Relaxed structures from a DFT study of Sb on Te's site at the perfect screw dislocation in CdTe (F-43m)

They can include metastable forms and reference structures, such as a clean host or a free molecule. Learned potentials proposed many of the starting structures, and made any amorphous part.

The defect in the dipole's cell (Cd288SbTe287, charge +1), relaxed in r2SCAN:
576
Lattice="24.4714 -22.6404 2.3182 23.7863 22.6404 -2.3204 0 0 18.5481" pbc="T T T"
Te 14.318 10.691 -0.992
Cd 33.032 11.845 -0.917
Cd 30.341 8.076 -0.819
Cd 16.976 11.673 -0.755
Te 27.671 7.116 -0.674
Te 30.35 10.908 -0.732
Cd 22.292 7.989 -0.648
Te 22.3 10.827 -0.629
Cd 24.97 11.797 -0.617
Te 17.007 14.508 -0.637
Te 24.963 14.631 -0.452
Cd 19.653 15.513 -0.459
Cd 27.632 15.599 -0.519
Te 27.577 18.428 -0.235
Te 19.65 18.336 -0.109
Cd 22.292 19.338 -0.114
Te 2.286 -0.466 0.221
Cd 4.943 0.508 0.278
Cd 45.203 0.462 0.328
Cd 14.447 -3.314 0.477
Te 10.295 -0.45 0.509
Te 42.542 -0.521 0.451
Te 4.899 3.334 0.548
Cd 39.769 4.205 0.776
Cd 7.565 4.277 0.753
Te 7.562 7.111 0.815
Te 36.384 -4.597 0.867
Cd 37.152 0.405 0.861
Te 37.091 3.238 0.995
Te 39.738 7.04 0.964
Cd 10.25 7.992 1.099
Cd 36.152 -7.449 1.172
Cd 34.381 8.031 1.21
Te 12.944 3.227 1.305
Cd 12.947 11.641 1.286
Cd 11.914 -6.967 1.403
Cd 12.916 0.392 1.405
Te 15.629 6.964 1.426
Te 34.37 10.869 1.374
Cd 31.697 4.284 1.487
Te 31.699 7.115 1.471
Te 9.243 -7.957 1.606
Te 34.486 -0.506 1.592
Cd 15.635 4.128 1.564
Cd 18.298 7.929 1.592
Cd 26.31 8.041 1.644
Te 18.308 10.765 1.583
Cd 28.989 11.842 1.596
Te 11.927 -4.134 1.724
Te 20.978 3.26 1.732
Te 29.028 3.342 1.711
Te 23.643 7.071 1.676
Te 26.319 10.876 1.696
Cd 20.972 11.741 1.705
Cd 23.641 4.237 1.774
Te 28.985 14.675 1.783
Te 18.341 -0.563 1.852
Cd 29.048 0.521 1.948
Te 20.968 14.575 1.864
Cd 23.629 15.556 1.89
Cd 38.856 -3.399 1.988
Cd 6.455 -3.236 1.974
Te 26.399 -0.465 2.034
Cd 20.996 0.428 1.964
Cd 26.247 19.368 2.123
Te 23.591 18.383 2.196
Te 23.872 -4.26 2.474
Te 31.921 -4.23 2.549
Cd 18.508 -3.348 2.51
Cd 26.523 -3.275 2.49
Cd 34.534 -3.208 2.535
Te 46.553 -0.493 2.616
Te 6.285 -0.445 2.581
Cd 0.955 0.486 2.566
Cd 24.025 -18.397 2.831
Cd 23.945 -7.086 2.782
Te 15.86 -4.303 2.802
Cd 41.125 0.367 2.814
Cd 8.93 0.53 2.832
Te 21.355 -19.354 2.893
Te 21.284 -8.055 2.853
Te 29.34 -7.982 2.858
Te 24.003 -15.565 2.961
Cd 26.673 -14.608 2.977
Te 26.67 -11.771 2.951
Cd 21.297 -10.889 2.98
Cd 29.342 -10.823 3.04
Cd 32.027 -7.075 2.992
Cd 18.632 -14.669 3.083
Te 18.625 -11.834 3.144
Cd 15.917 -7.122 3.103
Te 38.485 -0.702 3.064
Te 41.102 3.211 3.058
Te 8.92 3.352 3.085
Te 34.714 -11.805 3.275
Cd 35.731 4.226 3.334
Cd 38.397 8.009 3.305
Te 11.593 7.043 3.448
Cd 13.255 -10.816 3.496
Te 35.72 7.061 3.504
Te 37.471 -8.166 3.559
Cd 11.595 4.2 3.587
Te 14.287 10.77 3.638
Te 13.25 -7.978 3.676
Cd 14.28 7.931 3.716
Cd 33.032 11.846 3.713
Te 14.303 -0.662 3.849
Te 33.064 3.309 3.769
Cd 30.338 8.078 3.788
Cd 7.878 -7.025 3.95
Cd 33.081 0.476 3.921
Te 16.962 3.194 3.915
Te 19.633 7.01 3.929
Te 30.35 10.909 3.891
Cd 16.963 11.698 3.891
Cd 40.126 -7.202 3.98
Cd 19.627 4.171 4.044
Cd 27.661 4.28 4.02
Te 27.671 7.112 3.95
Cd 22.299 7.983 4
Te 22.307 10.82 4.029
Cd 24.974 11.794 4.029
Te 16.956 14.533 4.013
Cd 16.948 0.348 4.133
Te 25 3.308 4.096
Cd 27.63 15.6 4.124
Cd 10.456 -3.18 4.171
Te 24.963 14.627 4.203
Cd 19.617 15.506 4.185
Te 40.113 -4.379 4.33
Te 7.812 -4.187 4.258
Te 22.368 -0.506 4.305
Te 30.423 -0.457 4.258
Cd 25.021 0.481 4.321
Te 27.581 18.427 4.423
Cd 42.745 -3.348 4.517
Te 19.566 18.332 4.516
Cd 22.222 19.325 4.522
Te 19.855 -4.304 4.841
Te 27.919 -4.223 4.81
Cd 22.5 -3.315 4.759
Cd 30.582 -3.244 4.853
Te 2.294 -0.46 4.867
Cd 4.95 0.518 4.919
Cd 45.184 0.436 4.959
Te 25.37 -19.327 5.139
Te 25.308 -8.016 5.108
Te 36.12 -4.184 5.086
Cd 14.446 -3.312 5.114
Te 42.521 -0.555 5.085
Te 10.299 -0.441 5.148
Cd 19.986 -18.451 5.23
Cd 28.036 -18.363 5.19
Cd 19.934 -7.126 5.168
Cd 27.973 -7.052 5.155
Te 4.908 3.345 5.188
Te 28.024 -15.528 5.297
Cd 22.646 -14.653 5.286
Te 22.648 -11.816 5.296
Cd 25.316 -10.853 5.264
Te 19.974 -15.614 5.387
Cd 30.696 -14.58 5.438
Te 30.702 -11.739 5.373
Te 17.268 -8.067 5.413
Te 33.387 -7.965 5.358
Cd 39.769 4.197 5.397
Cd 7.572 4.296 5.392
Cd 17.275 -10.899 5.473
Cd 37.08 0.414 5.469
Te 7.571 7.132 5.452
Cd 33.385 -10.816 5.564
Te 37.085 3.246 5.612
Te 39.736 7.033 5.596
Cd 36.05 -6.985 5.694
Cd 10.256 8.028 5.735
Te 14.594 -11.795 5.787
Cd 34.376 8.043 5.841
Te 12.947 3.244 5.942
Cd 12.916 11.825 5.875
Cd 11.915 -6.966 6.036
Cd 12.92 0.407 6.042
Te 34.367 10.879 6.008
Cd 31.674 4.311 6.06
Te 15.611 7.02 6.068
Te 31.689 7.139 6.086
Te 9.245 -7.956 6.237
Cd 15.628 4.176 6.205
Cd 18.291 7.951 6.236
Te 18.287 10.79 6.232
Cd 29.001 11.836 6.228
Te 34.431 -0.441 6.28
Te 29.02 3.34 6.329
Te 23.658 7.062 6.316
Cd 26.324 8.034 6.276
Te 26.333 10.867 6.332
Cd 20.959 11.747 6.349
Te 11.927 -4.132 6.357
Te 20.99 3.253 6.375
Cd 23.652 4.229 6.412
Te 28.996 14.668 6.415
Cd 38.565 -3.353 6.536
Te 18.347 -0.572 6.49
Cd 29.031 0.514 6.541
Te 20.936 14.581 6.511
Cd 23.603 15.555 6.531
Cd 6.457 -3.231 6.62
Cd 21 0.422 6.599
Te 26.381 -0.464 6.651
Te 23.54 18.381 6.833
Cd 26.204 19.359 6.762
Te 23.851 -4.269 7.088
Cd 18.508 -3.355 7.146
Cd 26.494 -3.277 7.061
Te 31.936 -4.194 7.231
Cd 34.578 -3.186 7.182
Te 6.29 -0.44 7.221
Cd 0.938 0.476 7.203
Te 46.533 -0.502 7.255
Cd 23.949 -7.093 7.414
Te 15.858 -4.303 7.438
Cd 41.121 0.374 7.434
Te 21.345 -19.375 7.53
Cd 24.014 -18.407 7.467
Te 21.285 -8.059 7.488
Te 29.333 -7.977 7.497
Cd 8.934 0.543 7.47
Te 24.001 -15.573 7.598
Cd 26.671 -14.611 7.613
Te 26.672 -11.772 7.588
Cd 21.296 -10.893 7.616
Cd 32.003 -7.035 7.634
Cd 18.629 -14.673 7.717
Cd 29.344 -10.82 7.675
Cd 15.916 -7.122 7.739
Te 38.459 -0.652 7.666
Te 41.094 3.217 7.69
Te 8.927 3.367 7.722
Te 18.624 -11.838 7.779
Te 34.719 -11.766 7.914
Cd 35.731 4.248 7.95
Cd 38.401 8.018 7.934
Cd 13.254 -10.811 8.131
Te 37.364 -7.965 8.084
Te 11.597 7.072 8.081
Te 35.722 7.082 8.134
Cd 11.601 4.225 8.222
Te 13.249 -7.974 8.312
Cd 14.257 8.047 8.338
Te 14.225 10.902 8.254
Te 33.026 3.445 8.386
Cd 30.344 8.078 8.422
Cd 33.035 11.848 8.353
Te 14.308 -0.66 8.483
Cd 32.978 0.644 8.489
Te 16.971 3.193 8.532
Te 30.355 10.91 8.53
Cd 16.924 11.757 8.522
Cd 40.045 -7.127 8.607
Cd 7.887 -7.026 8.584
Cd 27.669 4.281 8.647
Te 19.643 7.011 8.557
Te 27.678 7.112 8.588
Cd 22.31 7.979 8.634
Te 16.878 14.598 8.643
Te 25.009 3.305 8.736
Cd 19.634 4.173 8.68
Te 22.317 10.816 8.656
Cd 24.984 11.786 8.66
Cd 10.466 -3.178 8.805
Cd 16.954 0.347 8.766
Te 24.973 14.62 8.822
Cd 19.561 15.525 8.818
Cd 27.64 15.591 8.754
Te 39.974 -4.295 8.888
Te 7.824 -4.189 8.893
Te 22.367 -0.51 8.942
Te 30.377 -0.43 8.878
Cd 25.018 0.477 8.95
Te 27.585 18.42 9.038
Cd 42.646 -3.349 9.135
Te 19.473 18.35 9.149
Cd 22.149 19.316 9.156
Te 27.806 -4.243 9.417
Cd 22.499 -3.319 9.386
Cd 30.419 -3.233 9.419
Te 19.854 -4.307 9.477
Te 2.283 -0.467 9.503
Cd 45.159 0.431 9.595
Cd 4.941 0.513 9.555
Te 25.299 -8.025 9.748
Te 42.49 -0.55 9.72
Te 25.363 -19.335 9.775
Cd 28.029 -18.367 9.827
Cd 19.934 -7.127 9.802
Cd 27.966 -7.067 9.798
Te 36.073 -4.123 9.772
Cd 14.452 -3.31 9.753
Te 10.302 -0.439 9.78
Te 4.905 3.34 9.823
Cd 19.982 -18.455 9.864
Te 28.023 -15.531 9.934
Cd 22.645 -14.659 9.922
Te 22.644 -11.822 9.932
Cd 25.313 -10.861 9.901
Te 19.972 -15.618 10.021
Te 30.696 -11.736 10.014
Te 17.268 -8.066 10.049
Te 33.378 -7.959 9.991
Cd 37.112 0.457 10.035
Cd 39.767 4.213 10.028
Cd 7.569 4.298 10.028
Cd 30.694 -14.578 10.077
Cd 17.277 -10.897 10.107
Te 7.576 7.135 10.089
Cd 33.377 -10.813 10.208
Te 37.077 3.283 10.239
Te 39.737 7.047 10.23
Te 14.595 -11.788 10.421
Cd 36.021 -6.949 10.368
Cd 10.261 8.037 10.377
Cd 34.385 8.046 10.483
Cd 12.882 11.953 10.533
Te 12.949 3.245 10.57
Te 15.623 7.011 10.635
Te 34.372 10.883 10.649
Cd 11.917 -6.963 10.675
Cd 12.922 0.409 10.674
Cd 31.665 4.349 10.731
Te 31.689 7.171 10.739
Te 34.368 -0.165 10.839
Cd 15.633 4.169 10.814
Te 18.29 10.804 10.828
Te 9.248 -7.954 10.877
Cd 18.292 7.966 10.853
Cd 26.33 8.03 10.918
Cd 29.004 11.829 10.87
Te 11.932 -4.129 10.996
Cd 33.982 -2.885 11.038
Te 20.997 3.252 11.011
Te 29.017 3.364 10.974
Te 23.663 7.06 10.956
Te 26.334 10.865 10.971
Cd 20.963 11.752 10.966
Te 18.354 -0.569 11.127
Cd 23.661 4.226 11.053
Te 20.95 14.587 11.104
Te 28.996 14.663 11.053
Cd 23.619 15.551 11.147
Cd 38.553 -3.277 11.18
Cd 6.46 -3.237 11.247
Cd 21.009 0.42 11.243
Cd 28.999 0.543 11.16
Te 26.364 -0.461 11.293
Te 23.564 18.379 11.417
Cd 26.226 19.358 11.375
Te 23.824 -4.272 11.729
Cd 26.459 -3.272 11.707
Te 31.729 -4.233 11.813
Cd 18.518 -3.353 11.787
Cd 0.924 0.466 11.838
Te 46.515 -0.508 11.887
Te 6.286 -0.448 11.854
Cd 24.007 -18.413 12.103
Te 21.278 -8.062 12.125
Te 29.331 -7.98 12.147
Cd 23.939 -7.096 12.051
Te 15.866 -4.3 12.077
Cd 41.103 0.394 12.071
Cd 8.931 0.53 12.102
Te 21.336 -19.379 12.165
Te 23.997 -15.579 12.234
Cd 26.667 -14.616 12.25
Te 26.668 -11.777 12.227
Cd 21.295 -10.894 12.252
Cd 29.339 -10.825 12.321
Cd 32.022 -7.088 12.287
Te 38.421 -0.597 12.281
Te 41.088 3.233 12.324
Cd 18.633 -14.67 12.352
Te 18.623 -11.837 12.415
Cd 15.92 -7.119 12.376
Te 8.922 3.353 12.354
Te 34.723 -11.751 12.555
Cd 35.746 4.244 12.608
Cd 38.403 8.022 12.574
Te 11.597 7.047 12.712
Cd 13.258 -10.806 12.768
Te 35.726 7.08 12.777
Te 14.276 10.802 12.787
Te 13.252 -7.97 12.95
Te 37.263 -7.814 12.862
Cd 11.597 4.203 12.856
Cd 14.282 7.958 12.925
Te 33.03 3.469 13.049
Cd 33.037 11.846 12.995
Te 14.307 -0.661 13.117
Cd 30.347 8.077 13.089
Cd 16.936 11.752 13.131
Cd 7.886 -7.029 13.223
Cd 32.917 0.675 13.184
Te 16.966 3.198 13.156
Te 19.634 7.016 13.179
Te 27.679 7.113 13.237
Te 30.355 10.91 13.178
Te 16.95 14.592 13.215
Cd 39.996 -7.069 13.268
Cd 19.63 4.176 13.308
Cd 27.674 4.282 13.307
Cd 22.302 7.985 13.265
Te 22.308 10.823 13.283
Cd 24.978 11.79 13.294
Cd 10.463 -3.183 13.443
Cd 16.952 0.351 13.398
Te 25.014 3.304 13.383
Cd 19.621 15.539 13.427
Cd 27.636 15.591 13.389
Te 7.819 -4.191 13.528
Te 30.333 -0.389 13.518
Te 24.967 14.624 13.454
Te 39.831 -4.239 13.602
Te 22.379 -0.508 13.59
Cd 25.032 0.477 13.612
Te 19.568 18.37 13.695
Te 27.578 18.42 13.671
Cd 22.233 19.337 13.746
Cd 42.54 -3.336 13.78
Cd 22.511 -3.317 14.046
Te 19.863 -4.302 14.122
Te 27.774 -4.24 14.057
Cd 30.365 -3.166 14.064
Te 2.28 -0.472 14.133
Cd 45.153 0.427 14.229
Cd 4.938 0.503 14.188
Te 25.356 -19.344 14.41
Te 25.289 -8.026 14.384
Cd 19.935 -7.123 14.441
Cd 27.952 -7.064 14.439
Cd 14.453 -3.312 14.389
Te 42.476 -0.533 14.355
Te 10.299 -0.445 14.416
Cd 19.98 -18.452 14.501
Cd 28.023 -18.375 14.461
Cd 25.307 -10.862 14.538
Te 4.895 3.328 14.458
Te 28.019 -15.539 14.569
Cd 22.644 -14.659 14.558
Te 22.64 -11.822 14.569
Te 19.971 -15.616 14.658
Cd 30.691 -14.587 14.713
Te 30.697 -11.745 14.655
Cd 17.279 -10.894 14.744
Te 17.269 -8.063 14.687
Te 33.415 -7.962 14.657
Cd 37.149 0.414 14.739
Cd 39.768 4.213 14.673
Cd 7.561 4.267 14.663
Te 7.556 7.101 14.724
Cd 33.379 -10.818 14.853
Te 37.089 3.254 14.887
Te 39.738 7.048 14.868
Cd 10.242 7.976 15.012
Te 14.596 -11.784 15.059
Cd 34.387 8.038 15.128
Te 12.945 3.235 15.208
Cd 12.99 11.507 15.188
Cd 11.917 -6.965 15.313
Cd 12.92 0.4 15.311
Te 15.614 6.999 15.277
Te 34.372 10.875 15.29
Cd 36.063 -7.069 15.391
Te 34.399 -0.262 15.416
Cd 15.631 4.159 15.448
Cd 31.686 4.321 15.424
Te 31.697 7.147 15.397
Te 18.289 10.794 15.448
Te 9.247 -7.956 15.516
Cd 18.284 7.954 15.481
Cd 28.997 11.834 15.511
Te 11.932 -4.131 15.633
Te 20.988 3.256 15.644
Te 29.026 3.359 15.633
Te 23.652 7.066 15.589
Cd 26.32 8.036 15.557
Te 26.326 10.871 15.608
Cd 20.958 11.757 15.597
Cd 23.652 4.231 15.69
Te 20.957 14.593 15.74
Te 28.989 14.668 15.692
Te 18.351 -0.567 15.762
Cd 23.625 15.562 15.785
Cd 6.455 -3.242 15.883
Cd 21.005 0.424 15.88
Cd 29.026 0.54 15.871
Te 26.388 -0.465 15.953
Cd 26.227 19.363 16.014
Cd 38.803 -3.313 16.144
Te 23.563 18.391 16.059
Cd 34.094 -2.901 16.176
Te 23.855 -4.262 16.385
Te 31.675 -4.221 16.399
Cd 18.517 -3.351 16.427
Cd 26.504 -3.276 16.393
Te 6.282 -0.453 16.49
Te 46.529 -0.496 16.518
Cd 0.935 0.476 16.472
Sb 36.298 -4.474 16.572
Cd 24.006 -18.415 16.737
Cd 23.942 -7.088 16.691
Te 15.866 -4.302 16.715
Cd 41.166 0.443 16.731
Cd 8.928 0.518 16.74
Te 21.336 -19.38 16.8
Te 21.281 -8.056 16.764
Te 29.314 -7.987 16.781
Te 23.996 -15.58 16.87
Cd 26.666 -14.62 16.884
Te 26.661 -11.781 16.863
Cd 21.296 -10.889 16.889
Cd 31.992 -7.066 16.896
Cd 18.633 -14.666 16.989
Cd 29.331 -10.831 16.954
Cd 15.919 -7.12 17.015
Te 38.515 -0.557 16.985
Te 8.915 3.34 16.994
Te 41.115 3.273 16.971
Te 18.624 -11.832 17.053
Te 34.722 -11.824 17.189
Cd 38.401 8.01 17.215
Cd 35.756 4.218 17.252
Cd 13.257 -10.81 17.409
Te 11.593 7.022 17.358
Te 35.727 7.055 17.417
Te 37.576 -8.316 17.479
Cd 11.591 4.181 17.499
Te 13.251 -7.973 17.589
Cd 14.297 7.861 17.624
Te 33.07 3.35 17.704
Te 14.303 -0.663 17.755
Te 16.958 3.197 17.798
Te 19.625 7.017 17.814
Cd 40.152 -7.176 17.915
Cd 7.882 -7.03 17.861
Cd 33.053 0.533 17.871
Cd 19.621 4.177 17.943
Cd 16.947 0.35 18.033
Te 25.006 3.307 18.019
Cd 27.665 4.286 17.951
Cd 10.459 -3.187 18.08
Te 7.815 -4.192 18.166
Te 22.375 -0.506 18.226
Te 30.412 -0.431 18.184
Te 40.314 -4.354 18.289
Cd 25.029 0.479 18.253
Cd 42.915 -3.29 18.431
Te 27.863 -4.225 18.737
Cd 22.516 -3.314 18.689
Te 19.866 -4.299 18.761
Cd 30.499 -3.216 18.78
Te 25.358 -19.337 19.046
Te 25.297 -8.016 19.022
Cd 20.006 -18.426 19.138
Cd 28.025 -18.376 19.098
Cd 19.935 -7.121 19.08
Cd 27.959 -7.053 19.08
Te 28.013 -15.541 19.207
Cd 22.655 -14.645 19.194
Te 22.647 -11.81 19.206
Cd 25.315 -10.852 19.175
Te 19.981 -15.594 19.296
Cd 30.686 -14.602 19.349
Te 30.686 -11.762 19.284
Te 17.27 -8.065 19.325
Te 33.394 -8.006 19.254
Cd 17.278 -10.897 19.384
Cd 33.369 -10.854 19.469
Te 14.596 -11.794 19.698
